Relaxed structures: Pmmn RuB2(001) on I4/mmm Ba2PbO4(110)

6 cells of RuB2(001) on 2 of Ba2PbO4(110), with [2-10] along [1-1-1]; the film is strained by +4.8% and −3.4% in the plane and −0.2% along its normal. The learned potential PET-MAD placed the film on the substrate, for up to three pairs of terminations. DFT then relaxed up to 6 Å on each side of the interface, with the rest of the substrate held and the rest of the film rigid, and the same atoms of each slab alone.

The interface (72 B, 24 Ba, 48 O, 12 Pb and 36 Ru atoms), relaxed in r2SCAN+rVV10:
192
Lattice="3.0479 6.6224 0 -9.1436 6.6224 0 0 0 43.2" pbc="T T F"
O -8.112 6.624 6.76
O -2.016 6.624 6.76
O -2.844 2.075 7.845
O -5.891 4.543 7.837
O 0.204 4.543 7.837
Pb -6.274 6.62 7.784
Pb -0.179 6.62 7.784
O -5.891 8.698 7.845
Ba -0.055 1.981 7.952
Ba -3.102 4.64 7.952
Ba -3.103 8.604 7.952
Ba -6.15 11.262 7.952
O -4.463 6.62 9.234
O 1.633 6.62 9.234
O -7.416 6.62 9.6
O -1.321 6.62 9.6
O -0.03 2.16 10.874
O -3.08 4.461 10.874
Ba -6.046 4.72 10.946
Ba 0.05 4.72 10.946
Pb -9.135 6.621 10.892
Pb -3.039 6.621 10.892
Ba -6.049 8.524 10.946
Ba 0.046 8.524 10.946
O -3.078 8.782 10.874
O -6.128 11.083 10.874
O -7.62 6.622 12.458
O -4.572 6.622 12.458
O -1.524 6.622 12.458
O 1.524 6.622 12.458
Ba 0 1.917 13.982
O -6.096 4.462 13.982
O 0 4.462 13.982
Ba -3.048 4.705 13.982
Pb -6.096 6.622 13.982
Pb 0 6.622 13.982
Ba -3.048 8.54 13.982
O -6.096 8.783 13.982
O 0 8.783 13.982
Ba -6.096 11.327 13.982
O -7.62 6.622 15.506
O -4.572 6.622 15.506
O -1.524 6.622 15.506
O 1.524 6.622 15.506
Pb 0 0 17.03
O 0 2.161 17.03
O -3.048 4.462 17.03
Ba -6.096 4.705 17.03
Ba 0 4.705 17.03
Pb -3.048 6.622 17.03
Ba -6.096 8.54 17.03
Ba 0 8.54 17.03
O -3.048 8.783 17.03
O -6.096 11.084 17.03
O -7.62 6.622 18.554
O -4.572 6.622 18.554
O -1.524 6.622 18.554
O 1.524 6.622 18.554
Ba -3.028 8.572 19.806
O -0.183 8.868 19.779
Ba 0.065 1.922 19.902
O -3.105 11.049 19.905
Ba -3.056 4.745 19.989
O -5.985 8.723 20.049
Ba -6.142 11.361 19.951
O -0.006 4.585 20.232
Pb -6.14 6.541 20.152
Pb -0.049 6.748 20.199
O -7.861 6.619 21.454
O -1.794 6.911 21.521
O 1.42 7.533 21.691
O -4.72 6.309 21.89
O -6.702 11.027 22.527
Ba -5.461 8.872 22.674
Ba 0.039 3.529 23.288
Pb -2.953 6.332 23.339
Pb 2.247 6.372 23.29
Ba -0.563 8.543 23.423
Ba -6.72 5.495 23.503
O -2.515 4.174 23.716
O -0.019 5.981 23.9
O -7.417 8.13 23.952
O -3.308 9.588 24.165
O -4.984 6.331 25.669
Ru -2.615 4.567 25.826
Ru -0.081 5.81 25.883
Ru 2.408 6.923 25.949
Ru -7.313 8.092 25.859
Ru -4.585 9.193 25.911
Ru -2.216 10.076 25.929
B -3.336 2.724 26.642
B -0.725 3.887 26.639
B 1.796 4.955 26.636
B -4.488 5.357 26.614
B -7.878 6.061 26.609
B -2.003 6.585 26.612
B -5.43 7.32 26.623
B 0.513 7.747 26.643
B -0.017 2.244 26.653
B -2.75 8.186 26.689
B -6.572 9.921 26.654
B -4.076 11.091 26.676
B -3.035 5.506 27.746
B -1.04 1.144 27.811
B -2.265 3.833 27.773
B -5.588 4.417 27.793
B 0.276 4.964 27.807
B -0.513 6.614 27.797
B -6.873 7.171 27.778
B -4.301 8.243 27.784
B -7.635 8.849 27.814
B -1.747 9.348 27.832
B -5.101 9.95 27.811
B -6.313 12.674 27.792
Ru -0.381 3.055 28.631
Ru -4.945 6.337 28.602
Ru -2.399 7.401 28.631
Ru 0.123 8.549 28.636
Ru -6.983 10.765 28.631
Ru -4.438 11.878 28.634
Ru -2.666 4.682 29.851
Ru -0.128 5.79 29.864
Ru 2.419 6.886 29.855
Ru -7.235 7.99 29.862
Ru -4.698 9.096 29.854
Ru -2.153 10.2 29.859
B 0.02 2.183 30.684
B -3.316 2.766 30.683
B -0.776 3.87 30.683
B 1.764 4.973 30.683
B -4.552 5.494 30.684
B -7.888 6.077 30.683
B -2.012 6.598 30.684
B -5.348 7.181 30.683
B 0.528 7.701 30.684
B -2.808 8.285 30.683
B -6.584 9.909 30.684
B -4.044 11.012 30.684
B -1.031 1.109 31.811
B -2.266 3.838 31.81
B -5.602 4.421 31.811
B 0.274 4.942 31.81
B -3.062 5.524 31.811
B -0.523 6.628 31.811
B -6.838 7.149 31.81
B -4.298 8.253 31.81
B -7.634 8.835 31.811
B -1.758 9.357 31.81
B -5.094 9.939 31.811
B -6.33 12.668 31.81
Ru -0.379 3.026 32.642
Ru -4.951 6.337 32.642
Ru -2.411 7.441 32.642
Ru 0.129 8.545 32.642
Ru -6.983 10.752 32.642
Ru -4.443 11.856 32.642
Ru -2.666 4.68 33.838
Ru -0.127 5.784 33.838
Ru 2.413 6.887 33.838
Ru -7.238 7.991 33.838
Ru -4.698 9.095 33.838
Ru -2.158 10.198 33.838
B 0.03 2.156 34.694
B -3.327 2.79 34.693
B -0.787 3.893 34.693
B 1.752 4.997 34.693
B -4.542 5.467 34.694
B -7.899 6.101 34.693
B -2.002 6.571 34.694
B -5.359 7.205 34.693
B 0.538 7.675 34.694
B -2.819 8.308 34.693
B -6.574 9.882 34.694
B -4.034 10.986 34.694
B -1.002 1.048 35.873
B -2.297 3.896 35.874
B -5.574 4.359 35.873
B 0.243 5 35.874
B -3.034 5.462 35.873
B 2.783 6.104 35.874
B -0.494 6.566 35.873
B -6.869 7.207 35.874
B -4.329 8.311 35.874
B -7.606 8.774 35.873
B -1.789 9.415 35.874
B -5.066 9.877 35.873
Ru -0.379 3.024 36.505
Ru -4.95 6.335 36.505
Ru -2.411 7.439 36.505
Ru 0.129 8.542 36.505
Ru -6.982 10.75 36.505
Ru -4.443 11.854 36.505

The strained slab of Pmmn RuB2(001) alone (72 B and 36 Ru atoms), relaxed in r2SCAN+rVV10:
108
Lattice="3.0479 6.6224 0 -9.1436 6.6224 0 0 0 24" pbc="T T F"
Ru -3.14 4.527 6.725
Ru -0.6 5.631 6.725
Ru 1.94 6.734 6.725
Ru -7.712 7.838 6.725
Ru -5.172 8.942 6.725
Ru -2.632 10.045 6.725
B -0.48 2.071 7.372
B -1.229 3.672 7.372
B 1.311 4.775 7.372
B -5.052 5.382 7.372
B -2.512 6.486 7.372
B -5.801 6.983 7.372
B 0.028 7.589 7.372
B -3.261 8.086 7.372
B -0.721 9.19 7.372
B -7.084 9.797 7.372
B -4.544 10.9 7.372
B -5.292 12.501 7.372
B -2.733 3.661 8.55
B -0.193 4.765 8.55
B -3.547 5.392 8.55
B 2.347 5.869 8.55
B -1.007 6.496 8.55
B -7.305 6.973 8.55
B 1.533 7.599 8.55
B -4.765 8.076 8.55
B -8.119 8.703 8.55
B -2.225 9.18 8.55
B -5.579 9.807 8.55
B -3.039 10.911 8.55
Ru -0.854 2.871 9.393
Ru 1.686 3.975 9.393
Ru -5.426 6.182 9.393
Ru -2.886 7.286 9.393
Ru -0.346 8.39 9.393
Ru -4.917 11.701 9.393
Ru -3.141 4.526 10.599
Ru -0.602 5.63 10.599
Ru 1.938 6.734 10.599
Ru -7.713 7.838 10.599
Ru -5.173 8.941 10.599
Ru -2.634 10.045 10.599
B -0.457 2.027 11.437
B -1.253 3.715 11.436
B 1.287 4.818 11.436
B -5.029 5.339 11.437
B -2.489 6.442 11.437
B -5.825 7.026 11.436
B 0.051 7.546 11.437
B -3.285 8.129 11.436
B -0.745 9.233 11.436
B -7.061 9.754 11.437
B -4.521 10.857 11.437
B -5.317 12.544 11.436
B -2.743 3.683 12.564
B -0.203 4.787 12.564
B -3.539 5.369 12.564
B 2.337 5.891 12.564
B -0.999 6.473 12.564
B -7.315 6.994 12.564
B 1.54 7.577 12.564
B -4.775 8.098 12.564
B -8.111 8.68 12.564
B -2.235 9.202 12.564
B -5.571 9.784 12.564
B -3.031 10.888 12.564
Ru -0.856 2.871 13.396
Ru 1.684 3.975 13.396
Ru -5.427 6.182 13.396
Ru -2.888 7.286 13.396
Ru -0.348 8.39 13.396
Ru -4.919 11.701 13.396
Ru -3.143 4.525 14.592
Ru -0.603 5.628 14.592
Ru 1.936 6.732 14.592
Ru -7.715 7.836 14.592
Ru -5.175 8.94 14.592
Ru -2.635 10.043 14.592
B -0.447 2.001 15.448
B -1.264 3.738 15.447
B 1.276 4.842 15.447
B -5.019 5.312 15.448
B -2.479 6.416 15.448
B -5.836 7.049 15.447
B 0.061 7.519 15.448
B -3.296 8.153 15.447
B -0.756 9.257 15.447
B -7.05 9.727 15.448
B -4.51 10.831 15.448
B -5.328 12.568 15.447
B -2.774 3.741 16.628
B -0.234 4.845 16.628
B -3.511 5.307 16.627
B 2.306 5.948 16.628
B -0.971 6.411 16.627
B -7.345 7.052 16.628
B 1.569 7.515 16.627
B -4.806 8.156 16.628
B -8.083 8.618 16.627
B -2.266 9.26 16.628
B -5.543 9.722 16.627
B -3.003 10.826 16.627
Ru -0.856 2.868 17.258
Ru 1.684 3.972 17.258
Ru -5.427 6.18 17.258
Ru -2.888 7.283 17.258
Ru -0.348 8.387 17.258
Ru -4.919 11.698 17.258
